Relaxed structures: Pm-3n Nb3Ge(111) on I4/mcm CuAl2(110)

3 cells of Nb3Ge(111) on 7 of CuAl2(110), with [11-2] along [1-1-5]; the film is strained by +2.9% and +0.8% in the plane and −1.4% along its normal. The learned potential PET-MAD placed the film on the substrate, for up to three pairs of terminations. DFT then relaxed up to 6 Å on each side of the interface, with the rest of the substrate held and the rest of the film rigid, and the same atoms of each slab alone.

The interface (84 Al, 42 Cu, 24 Ge and 72 Nb atoms), relaxed in r2SCAN+rVV10:
222
Lattice="-11.9781 4.2355 0 -9.5824 -8.4711 0 0 0 38.4" pbc="T T F"
Al -14.377 -6.35 7.663
Al -9.586 -6.35 7.663
Al -16.773 -2.114 7.663
Al -11.981 -2.114 7.663
Al -7.19 -2.114 7.663
Al -2.399 -2.114 7.663
Al -9.586 2.121 7.663
Cu -20.363 -4.234 8.101
Cu -17.966 -4.235 8.098
Cu -15.572 -4.234 8.101
Cu -13.175 -4.235 8.098
Cu -10.781 -4.234 8.101
Cu -8.384 -4.235 8.098
Cu -5.989 -4.234 8.101
Cu -15.571 0 8.098
Cu -13.176 0.002 8.101
Cu -10.78 0 8.098
Cu -8.385 0.002 8.101
Cu -5.988 0 8.098
Cu -3.594 0.002 8.101
Cu -1.197 0 8.098
Al -11.978 -6.352 8.811
Al -7.187 -6.352 8.811
Al -14.374 -2.116 8.811
Al -9.583 -2.116 8.811
Al -4.792 -2.116 8.811
Al -11.978 2.119 8.811
Al -7.187 2.119 8.811
Al -9.584 -7.717 10.204
Al -19.166 -4.982 10.202
Al -14.375 -4.982 10.202
Al -9.584 -4.982 10.202
Al -16.77 -3.481 10.204
Al -11.979 -3.481 10.204
Al -7.188 -3.481 10.204
Al -16.771 -0.746 10.202
Al -11.98 -0.746 10.202
Al -7.188 -0.746 10.202
Al -2.397 -0.746 10.202
Al -14.375 0.754 10.204
Al -9.584 0.754 10.204
Al -4.792 0.754 10.204
Al -11.978 -6.353 11.537
Al -7.186 -6.353 11.537
Al -14.373 -2.117 11.537
Al -9.582 -2.117 11.537
Al -4.791 -2.117 11.537
Al -11.978 2.118 11.537
Al -7.186 2.118 11.537
Cu -20.363 -4.236 12.289
Cu -17.967 -4.236 12.289
Cu -15.571 -4.236 12.289
Cu -13.176 -4.236 12.289
Cu -10.78 -4.236 12.289
Cu -8.385 -4.236 12.289
Cu -5.989 -4.236 12.289
Cu -15.571 0 12.289
Cu -13.176 0 12.289
Cu -10.78 0 12.289
Cu -8.385 0 12.289
Cu -5.989 0 12.289
Cu -3.593 0 12.289
Cu -1.198 0 12.289
Al -14.374 -6.353 13.059
Al -9.582 -6.353 13.059
Al -16.769 -2.118 13.059
Al -11.978 -2.118 13.059
Al -7.187 -2.118 13.059
Al -2.396 -2.118 13.059
Al -9.582 2.118 13.059
Al -4.782 -3.493 14.33
Al -9.636 -0.796 14.349
Al -16.807 -5.003 14.387
Al -7.213 -4.89 14.445
Al -14.352 -3.491 14.423
Al -19.195 -3.409 14.373
Al -14.276 -0.782 14.365
Al -4.858 -0.752 14.412
Al -7.275 0.728 14.413
Al -11.952 0.788 14.43
Al -2.482 0.79 14.449
Al -12.017 -4.945 14.51
Al -9.651 -3.536 14.459
Al -12.024 3.597 14.452
Al -16.833 -2.079 15.606
Al -2.455 -2.08 15.604
Al -14.579 -6.435 15.688
Al -7.504 -2.106 15.69
Al -9.701 2.158 15.707
Al -9.783 -6.209 15.757
Al -11.839 -2.07 15.778
Cu -15.525 -0.022 16.313
Cu -8.63 0.01 16.431
Cu -15.584 -4.271 16.484
Cu -18.07 -4.241 16.476
Cu -13.142 0.11 16.538
Cu -8.473 -4.183 16.557
Cu -20.48 -4.021 16.554
Cu -6.245 -0.138 16.622
Cu -3.841 -0.042 16.64
Cu -13.191 -4.173 16.702
Cu -1.333 0.175 16.683
Al -5.011 -2.361 16.825
Al -7.231 -6.24 16.979
Al -14.36 -2.099 17.027
Al -11.979 2.364 17.038
Al -7.35 2.179 17.083
Al -12.332 -6.389 17.174
Cu -10.824 -4.248 17.191
Cu -10.858 0.064 17.364
Cu -5.513 -4.709 17.553
Al -9.348 -2.05 17.824
Al -16.728 -2.976 18.12
Al -2.491 -1.377 18.168
Al -12.067 -2.336 18.536
Al -14.701 -5.699 18.556
Al -10.166 -6.342 18.687
Al -7.547 -4.182 18.8
Al -19.368 -3.874 18.792
Al -15.23 -0.467 18.822
Al -8.233 0.541 18.803
Al -5.207 -0.672 18.876
Al -12.611 0.842 18.983
Al -12.379 -4.83 19.38
Al -10.244 2.09 19.467
Al -5.289 -3.27 19.602
Nb -17.066 -5.255 19.852
Nb -14.628 -2.938 19.902
Nb -0.388 -0.327 19.853
Nb -3.3 0.856 19.88
Nb -9.84 -3.795 20.011
Nb -17.902 -1.927 20.123
Nb -10.556 -0.716 20.101
Nb -7.537 -1.585 20.176
Nb -14.648 1.747 20.432
Ge -6.115 0.866 20.944
Ge -8.574 -6.291 20.964
Ge -13.288 -0.641 21.088
Nb -11.307 -6.306 21.432
Nb -14.345 -5.154 21.354
Nb -19.076 -4.497 21.434
Nb -11.884 -3.047 21.427
Nb -7.189 -3.755 21.54
Nb -16.099 -0.655 21.528
Nb -8.917 0.766 21.503
Nb -4.73 -1.526 21.598
Nb -11.968 1.9 21.558
Ge -16.503 -3.424 22.166
Ge -9.353 -2.023 22.297
Ge -2.114 -0.504 22.263
Nb -4.288 1.237 22.946
Nb -7.362 2.295 22.942
Nb -9.126 -8.065 22.968
Nb -6.694 -5.878 22.974
Nb -9.78 -4.794 22.957
Nb -13.934 -2.447 22.982
Nb -6.761 -0.98 22.988
Nb -11.448 -0.222 23.027
Nb -14.572 0.852 23.043
Ge -12.527 -4.833 23.674
Ge -5.361 -3.417 23.735
Ge -10.112 2.243 23.712
Nb -11.136 -7.261 24.401
Nb -15.311 -4.822 24.378
Nb -18.34 -3.777 24.395
Nb -8.139 -3.437 24.431
Nb -11.168 -2.383 24.416
Nb -15.921 -1.654 24.415
Nb -3.981 -0.923 24.415
Nb -8.724 -0.201 24.434
Nb -12.907 2.229 24.435
Ge -8.54 -6.228 25.166
Ge -13.331 -0.581 25.166
Ge -6.144 0.831 25.166
Nb -13.12 -6.614 25.887
Nb -5.933 -5.203 25.887
Nb -10.709 -4.436 25.885
Nb -13.759 -3.397 25.883
Nb -3.522 -3.024 25.885
Nb -6.572 -1.985 25.883
Nb -10.724 0.445 25.887
Nb -8.314 2.624 25.885
Nb -11.364 3.663 25.883
Ge -16.527 -3.406 26.619
Ge -9.34 -1.995 26.619
Ge -2.153 -0.583 26.619
Nb -10.396 -6.605 27.363
Nb -15.127 -5.826 27.358
Nb -7.94 -4.414 27.358
Nb -19.279 -3.444 27.371
Nb -12.092 -2.032 27.371
Nb -15.187 -0.957 27.363
Nb -4.905 -0.62 27.371
Nb -8.001 0.455 27.363
Nb -12.732 1.234 27.358
Ge -12.537 -4.816 27.997
Ge -5.35 -3.405 27.997
Ge -10.142 2.243 27.997
Nb -17.201 -5.182 28.846
Nb -10.014 -3.77 28.846
Nb -14.673 -3.12 28.838
Nb -2.827 -2.358 28.846
Nb -17.686 -1.911 28.842
Nb -7.487 -1.708 28.838
Nb -10.499 -0.499 28.842
Nb -3.313 0.913 28.842
Nb -12.278 3.939 28.838
Ge -8.544 -6.227 29.345
Ge -13.336 -0.58 29.345
Ge -6.149 0.832 29.345
Nb -14.289 -5.314 30.15
Nb -7.102 -3.902 30.15
Nb -11.893 1.746 30.15
Nb -11.246 -6.09 30.153
Nb -19.279 -4.441 30.152
Nb -12.093 -3.029 30.152
Nb -4.906 -1.617 30.152
Nb -16.037 -0.442 30.153
Nb -8.851 0.97 30.153
Ge -16.524 -3.401 30.764
Ge -9.337 -1.989 30.764
Ge -2.15 -0.577 30.764

The strained slab of Pm-3n Nb3Ge(111) alone (24 Ge and 72 Nb atoms), relaxed in r2SCAN+rVV10:
96
Lattice="-11.9781 4.2355 0 -9.5824 -8.4711 0 0 0 24" pbc="T T F"
Nb -16.808 -5.076 6.738
Nb -9.621 -3.664 6.738
Nb -14.98 -2.84 6.731
Nb -17.804 -2.357 6.731
Nb -7.793 -1.428 6.731
Nb -10.617 -0.945 6.731
Nb -0.606 -0.016 6.731
Nb -3.431 0.467 6.731
Nb -14.413 1.984 6.738
Ge -8.555 -6.234 7.39
Ge -13.347 -0.587 7.39
Ge -6.16 0.825 7.39
Nb -11.457 -6.368 8.029
Nb -14.373 -5.013 8.027
Nb -18.98 -4.51 8.038
Nb -7.186 -3.601 8.027
Nb -11.793 -3.098 8.038
Nb -4.606 -1.686 8.038
Nb -16.248 -0.72 8.029
Nb -9.062 0.691 8.029
Nb -11.977 2.046 8.027
Ge -16.537 -3.414 8.919
Ge -9.35 -2.002 8.919
Ge -2.163 -0.59 8.919
Nb -9.154 -8.051 9.438
Nb -6.708 -5.853 9.434
Nb -9.797 -4.788 9.43
Nb -13.945 -2.404 9.438
Nb -6.758 -0.992 9.438
Nb -11.499 -0.206 9.434
Nb -14.588 0.86 9.43
Nb -4.312 1.206 9.434
Nb -7.401 2.272 9.43
Ge -12.545 -4.819 10.251
Ge -5.358 -3.407 10.251
Ge -10.149 2.24 10.251
Nb -11.131 -7.242 10.933
Nb -15.312 -4.862 10.934
Nb -18.394 -3.762 10.933
Nb -8.125 -3.45 10.934
Nb -11.207 -2.35 10.933
Nb -15.922 -1.595 10.933
Nb -4.02 -0.938 10.933
Nb -8.736 -0.183 10.933
Nb -12.916 2.197 10.934
Ge -8.559 -6.221 11.671
Ge -13.351 -0.574 11.671
Ge -6.164 0.838 11.671
Nb -13.139 -6.607 12.392
Nb -5.953 -5.195 12.392
Nb -10.729 -4.428 12.39
Nb -13.779 -3.389 12.387
Nb -3.542 -3.016 12.39
Nb -6.592 -1.977 12.387
Nb -10.744 0.452 12.392
Nb -8.334 2.631 12.39
Nb -11.383 3.67 12.387
Ge -16.547 -3.399 13.124
Ge -9.36 -1.987 13.124
Ge -2.173 -0.575 13.124
Nb -10.416 -6.597 13.868
Nb -15.147 -5.818 13.863
Nb -7.96 -4.407 13.863
Nb -19.299 -3.436 13.876
Nb -12.112 -2.024 13.876
Nb -15.207 -0.95 13.868
Nb -4.925 -0.613 13.876
Nb -8.02 0.462 13.868
Nb -12.751 1.241 13.863
Ge -12.557 -4.809 14.502
Ge -5.37 -3.397 14.502
Ge -10.162 2.25 14.502
Nb -14.693 -3.112 15.342
Nb -17.706 -1.904 15.347
Nb -7.507 -1.701 15.342
Nb -10.519 -0.492 15.347
Nb -3.333 0.92 15.347
Nb -12.298 3.947 15.342
Nb -17.22 -5.174 15.351
Nb -10.034 -3.763 15.351
Nb -2.847 -2.351 15.351
Ge -8.564 -6.22 15.85
Ge -13.356 -0.573 15.85
Ge -6.169 0.839 15.85
Nb -11.266 -6.082 16.658
Nb -14.309 -5.306 16.654
Nb -19.299 -4.433 16.657
Nb -7.122 -3.894 16.654
Nb -12.113 -3.022 16.657
Nb -4.926 -1.61 16.657
Nb -16.057 -0.435 16.658
Nb -8.87 0.977 16.658
Nb -11.913 1.753 16.654
Ge -16.544 -3.393 17.269
Ge -9.357 -1.981 17.269
Ge -2.17 -0.57 17.269

The interface (84 Al, 42 Cu, 24 Ge and 72 Nb atoms), relaxed in r2SCAN+rVV10:
222
Lattice="-11.9781 4.2355 0 -9.5824 -8.4711 0 0 0 38.4" pbc="T T F"
Al -9.591 -7.723 7.534
Al -19.17 -4.974 7.532
Al -14.379 -4.974 7.532
Al -9.588 -4.974 7.532
Al -16.777 -3.487 7.534
Al -11.986 -3.487 7.534
Al -7.195 -3.487 7.534
Al -16.774 -0.738 7.532
Al -11.983 -0.738 7.532
Al -7.192 -0.738 7.532
Al -2.401 -0.738 7.532
Al -14.382 0.748 7.534
Al -9.591 0.748 7.534
Al -4.8 0.748 7.534
Al -11.982 -6.35 8.783
Al -7.191 -6.35 8.783
Al -14.378 -2.114 8.783
Al -9.587 -2.114 8.783
Al -4.796 -2.114 8.783
Al -11.982 2.121 8.783
Al -7.191 2.121 8.783
Cu -20.366 -4.23 9.669
Cu -17.971 -4.231 9.671
Cu -15.575 -4.23 9.669
Cu -13.18 -4.231 9.671
Cu -10.784 -4.23 9.669
Cu -8.389 -4.231 9.671
Cu -5.992 -4.23 9.669
Cu -15.576 0.005 9.671
Cu -13.179 0.005 9.669
Cu -10.784 0.005 9.671
Cu -8.388 0.005 9.669
Cu -5.993 0.005 9.671
Cu -3.597 0.005 9.669
Cu -1.202 0.005 9.671
Al -14.379 -6.348 10.372
Al -9.588 -6.348 10.372
Al -16.775 -2.112 10.372
Al -11.983 -2.112 10.372
Al -7.192 -2.112 10.372
Al -2.401 -2.112 10.372
Al -9.588 2.123 10.372
Al -16.771 -5.002 11.765
Al -11.98 -5.002 11.765
Al -7.189 -5.002 11.765
Al -19.168 -3.455 11.767
Al -14.377 -3.454 11.767
Al -9.586 -3.455 11.767
Al -4.794 -3.455 11.767
Al -14.376 -0.767 11.765
Al -9.585 -0.767 11.765
Al -4.793 -0.767 11.765
Al -11.981 0.781 11.767
Al -7.19 0.781 11.767
Al -2.399 0.781 11.767
Al -11.98 3.469 11.765
Al -14.374 -6.353 13.092
Al -9.582 -6.353 13.092
Al -16.769 -2.118 13.092
Al -11.978 -2.118 13.092
Al -7.187 -2.118 13.092
Al -2.396 -2.118 13.092
Al -9.582 2.118 13.092
Cu -10.755 -4.223 13.819
Cu -13.169 -0.031 13.79
Cu -10.782 0.024 13.819
Cu -15.585 -4.262 13.923
Cu -20.359 -4.202 13.866
Cu -17.972 -4.192 13.947
Cu -13.184 -4.247 13.861
Cu -8.332 -4.205 13.857
Cu -5.952 -4.168 13.935
Cu -3.618 -0.089 13.929
Cu -1.233 -0.061 13.851
Cu -15.56 -0.016 13.87
Cu -6.024 -0.047 13.863
Cu -8.397 0.056 13.915
Al -11.998 -6.388 14.369
Al -9.573 -2.094 14.469
Al -14.383 -2.154 14.709
Al -11.959 2.133 14.658
Al -7.234 2.133 14.746
Al -7.118 -6.276 14.77
Al -4.69 -2.144 15.009
Al -9.666 -7.412 15.72
Al -12.065 -0.908 15.828
Al -14.127 0.838 15.81
Al -11.973 -3.503 15.93
Al -4.96 0.646 15.882
Al -14.287 -5.107 16.011
Al -9.341 -4.673 15.977
Al -16.568 -0.611 16.045
Al -9.747 0.835 15.973
Al -19.49 -4.785 16.084
Al -7.052 -3.236 16.131
Al -16.855 -3.567 16.185
Al -7.34 -0.54 16.207
Al -2.391 -0.593 16.373
Al -11.579 -6.033 16.901
Al -9.561 -1.891 17.066
Al -14.544 -2.732 17.411
Al -8.035 2.513 17.448
Al -6.632 -5.788 17.464
Cu -3.62 -2.844 17.521
Cu -13.593 -6.967 17.788
Cu -11.269 0.111 17.797
Cu -12.147 4.021 17.758
Cu -10.596 -4.02 17.935
Cu -13.8 -0.437 18.055
Cu -6.401 0.827 18.128
Al -9.153 -6.273 18.276
Cu -12.989 -4.525 18.437
Cu -8.232 -3.807 18.416
Cu -8.867 0.162 18.429
Cu -19.136 -3.888 18.496
Al -13.121 1.885 18.465
Cu -5.831 -3.383 18.551
Al -12.057 -2.186 18.602
Al -4.795 -1 18.567
Al -15.384 -5.042 18.73
Al -10.452 2.268 18.665
Al -16.284 -1.09 18.791
Cu -11.643 -6.545 19.193
Cu -16.953 -3.337 19.532
Al -9.654 -1.99 19.667
Al -2.462 -0.398 19.654
Nb -7.142 -5.674 20.191
Nb -14.223 -2.378 20.185
Nb -6.979 -0.974 20.2
Nb -15.105 0.9 20.207
Nb -7.89 2.134 20.195
Nb -9.324 -8.076 20.349
Nb -11.961 0.057 20.294
Nb -4.738 1.4 20.29
Nb -10.195 -4.826 20.399
Ge -12.911 -4.766 21.176
Ge -5.753 -3.36 21.168
Ge -10.511 2.269 21.278
Nb -15.77 -4.826 21.598
Nb -18.712 -3.654 21.595
Nb -11.604 -2.231 21.628
Nb -16.279 -1.583 21.617
Nb -4.389 -0.828 21.639
Nb -9.045 -0.173 21.615
Nb -13.365 2.239 21.643
Nb -8.516 -3.432 21.671
Nb -11.431 -7.23 21.768
Ge -8.875 -6.199 22.45
Ge -13.763 -0.522 22.387
Ge -6.542 0.885 22.404
Nb -13.544 -6.582 23.148
Nb -6.312 -5.185 23.143
Nb -11.056 -4.375 23.143
Nb -14.192 -3.314 23.117
Nb -3.897 -2.969 23.132
Nb -6.974 -1.891 23.119
Nb -11.129 0.436 23.146
Nb -8.647 2.695 23.136
Nb -11.783 3.731 23.173
Ge -16.917 -3.345 23.86
Ge -9.727 -1.943 23.862
Ge -2.558 -0.541 23.882
Nb -10.77 -6.524 24.596
Nb -15.526 -5.788 24.575
Nb -8.325 -4.374 24.578
Nb -19.675 -3.374 24.578
Nb -12.515 -1.958 24.555
Nb -15.551 -0.898 24.561
Nb -5.326 -0.55 24.573
Nb -8.358 0.51 24.553
Nb -13.123 1.252 24.574
Ge -12.926 -4.755 25.327
Ge -5.739 -3.343 25.327
Ge -10.53 2.305 25.327
Nb -17.506 -5.141 26.047
Nb -10.319 -3.729 26.047
Nb -15.096 -2.962 26.045
Nb -3.132 -2.317 26.047
Nb -18.146 -1.923 26.043
Nb -7.909 -1.55 26.045
Nb -10.959 -0.511 26.043
Nb -0.722 -0.138 26.045
Nb -3.772 0.901 26.043
Ge -8.935 -6.168 26.779
Ge -13.726 -0.521 26.779
Ge -6.54 0.891 26.779
Nb -11.687 -6.205 27.531
Nb -14.783 -5.131 27.523
Nb -19.514 -4.352 27.518
Nb -7.596 -3.719 27.523
Nb -12.327 -2.94 27.518
Nb -5.14 -1.528 27.518
Nb -16.479 -0.558 27.531
Nb -9.292 0.854 27.531
Nb -12.387 1.928 27.523
Ge -16.924 -3.343 28.158
Ge -9.737 -1.931 28.158
Ge -2.55 -0.519 28.158
Nb -9.609 -7.944 29.006
Nb -7.082 -5.882 28.998
Nb -10.095 -4.673 29.002
Nb -14.4 -2.296 29.006
Nb -7.213 -0.884 29.006
Nb -11.873 -0.234 28.998
Nb -14.886 0.974 29.002
Nb -4.686 1.178 28.998
Nb -7.699 2.386 29.002
Ge -12.931 -4.754 29.505
Ge -5.744 -3.342 29.505
Ge -10.535 2.306 29.505
Nb -11.688 -7.203 30.313
Nb -15.633 -4.616 30.313
Nb -18.675 -3.84 30.31
Nb -8.446 -3.204 30.313
Nb -11.489 -2.428 30.31
Nb -16.479 -1.555 30.313
Nb -4.302 -1.016 30.31
Nb -9.292 -0.143 30.313
Nb -13.237 2.443 30.313
Ge -8.932 -6.162 30.924
Ge -13.723 -0.515 30.924
Ge -6.537 0.897 30.924

The interface (84 Al, 42 Cu, 24 Ge and 72 Nb atoms), relaxed in r2SCAN+rVV10:
222
Lattice="-11.9781 4.2355 0 -9.5824 -8.4711 0 0 0 35.84" pbc="T T F"
Al -14.377 -6.35 6.507
Al -9.586 -6.35 6.507
Al -16.773 -2.114 6.507
Al -11.981 -2.114 6.507
Al -7.19 -2.114 6.507
Al -2.399 -2.114 6.507
Al -9.586 2.121 6.507
Cu -20.363 -4.234 6.946
Cu -17.966 -4.235 6.942
Cu -15.572 -4.234 6.946
Cu -13.175 -4.235 6.942
Cu -10.781 -4.234 6.946
Cu -8.384 -4.235 6.942
Cu -5.989 -4.234 6.946
Cu -15.571 0 6.942
Cu -13.176 0.002 6.946
Cu -10.78 0 6.942
Cu -8.385 0.002 6.946
Cu -5.988 0 6.942
Cu -3.594 0.002 6.946
Cu -1.197 0 6.942
Al -11.978 -6.352 7.655
Al -7.187 -6.352 7.655
Al -14.374 -2.116 7.655
Al -9.583 -2.116 7.655
Al -4.792 -2.116 7.655
Al -11.978 2.119 7.655
Al -7.187 2.119 7.655
Al -9.584 -7.717 9.048
Al -19.166 -4.982 9.046
Al -14.375 -4.982 9.046
Al -9.584 -4.982 9.046
Al -16.77 -3.481 9.048
Al -11.979 -3.481 9.048
Al -7.188 -3.481 9.048
Al -16.771 -0.746 9.046
Al -11.98 -0.746 9.046
Al -7.188 -0.746 9.046
Al -2.397 -0.746 9.046
Al -14.375 0.754 9.048
Al -9.584 0.754 9.048
Al -4.792 0.754 9.048
Al -11.978 -6.353 10.381
Al -7.186 -6.353 10.381
Al -14.373 -2.117 10.381
Al -9.582 -2.117 10.381
Al -4.791 -2.117 10.381
Al -11.978 2.118 10.381
Al -7.186 2.118 10.381
Cu -20.363 -4.236 11.133
Cu -17.967 -4.236 11.133
Cu -15.571 -4.236 11.133
Cu -13.176 -4.236 11.133
Cu -10.78 -4.236 11.133
Cu -8.385 -4.236 11.133
Cu -5.989 -4.236 11.133
Cu -15.571 0 11.133
Cu -13.176 0 11.133
Cu -10.78 0 11.133
Cu -8.385 0 11.133
Cu -5.989 0 11.133
Cu -3.593 0 11.133
Cu -1.198 0 11.133
Al -14.374 -6.353 11.903
Al -9.582 -6.353 11.903
Al -16.769 -2.118 11.903
Al -11.978 -2.118 11.903
Al -7.187 -2.118 11.903
Al -2.396 -2.118 11.903
Al -9.582 2.118 11.903
Al -7.134 0.89 13.099
Al -12.031 -4.989 13.193
Al -4.793 -3.454 13.239
Al -9.611 -3.414 13.182
Al -14.368 -0.758 13.249
Al -2.414 0.678 13.196
Al -7.165 -4.973 13.264
Al -16.824 -4.844 13.297
Al -19.19 -3.468 13.28
Al -14.438 -3.44 13.282
Al -9.577 -0.704 13.259
Al -4.86 -0.737 13.27
Al -11.951 0.744 13.312
Al -11.939 3.467 13.254
Al -14.636 -6.28 14.372
Al -9.457 -6.279 14.489
Al -14.457 2.035 14.624
Al -16.929 -2.167 14.744
Al -12.074 -2.146 14.704
Al -7.254 -1.905 14.655
Al -9.679 2.392 14.733
Cu -8.37 0.467 15.049
Cu -10.832 -4.244 15.24
Cu -8.457 -4.091 15.241
Cu -1.271 -0.205 15.277
Cu -15.637 -0.062 15.342
Cu -13.289 -4.26 15.411
Cu -6.017 -4.048 15.386
Cu -13.152 -0.051 15.375
Cu -3.694 0.019 15.363
Al -12.021 -6.372 15.489
Cu -15.724 -4.251 15.483
Cu -20.308 -4.05 15.474
Cu -10.673 -0.081 15.586
Cu -6.051 0.15 15.571
Al -7.219 -6 16.314
Al -14.551 -2.096 16.305
Al -12.018 2.017 16.276
Al -4.67 -2.056 16.365
Cu -18.025 -4.105 16.518
Al -10.145 -2.375 16.688
Al -10.037 -7.301 16.915
Al -14.307 -6.256 16.853
Al -8.188 -0.574 17.084
Al -7.351 2.073 17.092
Al -7.402 -3.024 17.275
Al -14.394 0.688 17.347
Al -9.555 -4.817 17.44
Al -5.037 -4.287 17.826
Al -12.453 -1.359 17.822
Al -1.701 -0.928 17.899
Al -9.94 1.643 17.941
Al -15.736 -3.853 17.96
Al -12.286 -5.255 18.092
Al -5.519 -0.231 18.089
Al -19.845 -3.551 18.202
Ge -17.598 -2.297 18.906
Ge -10.213 -0.762 19.015
Ge -3.228 0.727 19.037
Nb -3.778 -2.232 19.313
Nb -14.827 -1.272 19.276
Nb -12.491 1.2 19.275
Nb -10.083 -6.796 19.442
Nb -14.959 -5.982 19.443
Nb -17.986 -5.13 19.419
Nb -7.672 -4.605 19.417
Nb -10.869 -3.464 19.395
Nb -7.697 0.314 19.547
Ge -13.538 -3.608 20.32
Ge -6.426 -2.167 20.346
Ge -11.169 3.492 20.363
Nb -16.315 -3.655 20.831
Nb -12.236 -1.056 20.782
Nb -1.986 -0.83 20.819
Nb -16.896 -0.404 20.765
Nb -12.124 -5.986 20.907
Nb -19.398 -2.523 20.865
Nb -9.144 -2.242 20.911
Nb -5.056 0.294 20.893
Nb -9.747 1.089 20.904
Ge -14.368 0.653 21.527
Ge -9.555 -4.97 21.608
Ge -7.164 2.092 21.675
Nb -10.022 -7.777 22.331
Nb -14.163 -5.38 22.346
Nb -18.898 -4.613 22.345
Nb -6.947 -4.008 22.335
Nb -11.724 -3.175 22.323
Nb -14.783 -2.123 22.292
Nb -4.53 -1.825 22.317
Nb -11.806 1.668 22.319
Nb -7.615 -0.72 22.365
Ge -17.537 -2.171 23.047
Ge -10.385 -0.75 23.062
Ge -3.182 0.655 23.056
Nb -13.153 -0.758 23.743
Nb -16.178 0.289 23.744
Nb -8.35 -6.417 23.767
Nb -11.404 -5.334 23.766
Nb -16.15 -4.592 23.78
Nb -8.96 -3.192 23.765
Nb -5.95 0.637 23.783
Nb -9.012 1.709 23.78
Nb -13.762 2.444 23.75
Ge -13.564 -3.567 24.505
Ge -6.377 -2.155 24.505
Ge -11.168 3.493 24.505
Nb -10.941 -7.44 25.232
Nb -13.977 -6.369 25.231
Nb -6.79 -4.957 25.231
Nb -18.158 -3.947 25.233
Nb -10.971 -2.535 25.233
Nb -15.732 -1.793 25.232
Nb -3.784 -1.123 25.233
Nb -8.545 -0.381 25.232
Nb -11.581 0.69 25.231
Ge -9.575 -4.981 25.933
Ge -14.366 0.666 25.933
Ge -7.179 2.078 25.933
Nb -12.332 -4.974 26.732
Nb -15.382 -3.962 26.722
Nb -5.145 -3.562 26.732
Nb -20.182 -3.191 26.723
Nb -8.195 -2.55 26.722
Nb -12.995 -1.78 26.723
Nb -5.808 -0.368 26.723
Nb -9.937 2.085 26.732
Nb -12.986 3.097 26.722
Ge -17.564 -2.153 27.25
Ge -10.378 -0.741 27.25
Ge -3.191 0.671 27.25
Nb -10.243 -6.737 28.196
Nb -14.931 -6.109 28.2
Nb -17.909 -4.903 28.19
Nb -7.744 -4.697 28.2
Nb -10.722 -3.492 28.19
Nb -3.535 -2.08 28.19
Nb -15.034 -1.09 28.196
Nb -7.848 0.322 28.196
Nb -12.535 0.95 28.2
Ge -13.566 -3.566 28.788
Ge -6.379 -2.154 28.788
Ge -11.17 3.493 28.788
Nb -12.409 -6.095 29.387
Nb -16.297 -3.322 29.393
Nb -19.2 -2.68 29.397
Nb -9.11 -1.91 29.393
Nb -12.013 -1.268 29.397
Nb -1.923 -0.498 29.393
Nb -17.2 -0.447 29.387
Nb -4.826 0.143 29.397
Nb -10.014 0.964 29.387

The strained slab of Pm-3n Nb3Ge(111) alone (24 Ge and 72 Nb atoms), relaxed in r2SCAN+rVV10:
96
Lattice="-11.9781 4.2355 0 -9.5824 -8.4711 0 0 0 24" pbc="T T F"
Ge -17.538 -2.165 6.81
Ge -10.351 -0.756 6.81
Ge -3.162 0.658 6.81
Nb -9.972 -6.758 7.399
Nb -15.082 -5.899 7.396
Nb -18.022 -5.204 7.397
Nb -7.894 -4.487 7.396
Nb -10.835 -3.791 7.396
Nb -3.648 -2.38 7.396
Nb -14.763 -1.11 7.399
Nb -7.576 0.302 7.4
Nb -12.686 1.16 7.396
Ge -13.562 -3.588 8.128
Ge -6.375 -2.177 8.127
Ge -11.166 3.471 8.128
Nb -12.06 -6.037 8.703
Nb -16.412 -3.693 8.694
Nb -19.414 -2.423 8.704
Nb -9.224 -2.282 8.694
Nb -12.227 -1.011 8.704
Nb -2.038 -0.87 8.694
Nb -16.851 -0.39 8.703
Nb -5.04 0.401 8.703
Nb -9.664 1.021 8.702
Ge -9.572 -4.997 9.558
Ge -14.363 0.651 9.559
Ge -7.176 2.063 9.559
Nb -10.025 -7.785 10.149
Nb -14.816 -2.137 10.149
Nb -7.629 -0.726 10.149
Nb -14.16 -5.403 10.161
Nb -18.896 -4.605 10.157
Nb -6.973 -3.991 10.161
Nb -11.71 -3.193 10.157
Nb -4.523 -1.781 10.157
Nb -11.764 1.656 10.161
Ge -17.558 -2.167 10.935
Ge -10.371 -0.755 10.935
Ge -3.184 0.657 10.935
Nb -8.347 -6.437 11.629
Nb -11.417 -5.349 11.626
Nb -16.145 -4.594 11.627
Nb -8.958 -3.182 11.627
Nb -13.139 -0.789 11.629
Nb -16.208 0.298 11.626
Nb -5.952 0.623 11.629
Nb -9.021 1.71 11.626
Nb -13.75 2.465 11.627
Ge -13.569 -3.569 12.356
Ge -6.382 -2.157 12.356
Ge -11.173 3.491 12.356
Nb -10.945 -7.442 13.083
Nb -13.981 -6.371 13.082
Nb -6.794 -4.96 13.082
Nb -18.162 -3.949 13.083
Nb -10.976 -2.537 13.083
Nb -15.736 -1.795 13.083
Nb -3.789 -1.125 13.083
Nb -8.55 -0.383 13.083
Nb -11.586 0.688 13.082
Ge -9.58 -4.983 13.783
Ge -14.371 0.664 13.783
Ge -7.184 2.076 13.783
Nb -12.337 -4.976 14.582
Nb -15.386 -3.964 14.572
Nb -5.15 -3.564 14.582
Nb -20.187 -3.193 14.574
Nb -8.199 -2.552 14.572
Nb -13 -1.782 14.574
Nb -5.813 -0.37 14.574
Nb -9.941 2.083 14.582
Nb -12.991 3.095 14.572
Ge -17.569 -2.155 15.101
Ge -10.382 -0.743 15.101
Ge -3.195 0.669 15.101
Nb -10.248 -6.739 16.046
Nb -17.913 -4.905 16.04
Nb -10.726 -3.494 16.04
Nb -3.539 -2.082 16.04
Nb -15.039 -1.092 16.046
Nb -7.852 0.32 16.046
Nb -14.936 -6.111 16.051
Nb -7.749 -4.699 16.051
Nb -12.54 0.948 16.051
Ge -13.571 -3.568 16.639
Ge -6.384 -2.156 16.639
Ge -11.175 3.491 16.639
Nb -12.414 -6.097 17.237
Nb -16.301 -3.324 17.243
Nb -19.204 -2.682 17.248
Nb -9.114 -1.912 17.243
Nb -12.017 -1.27 17.248
Nb -1.928 -0.5 17.243
Nb -17.205 -0.449 17.237
Nb -4.83 0.141 17.248
Nb -10.018 0.963 17.237
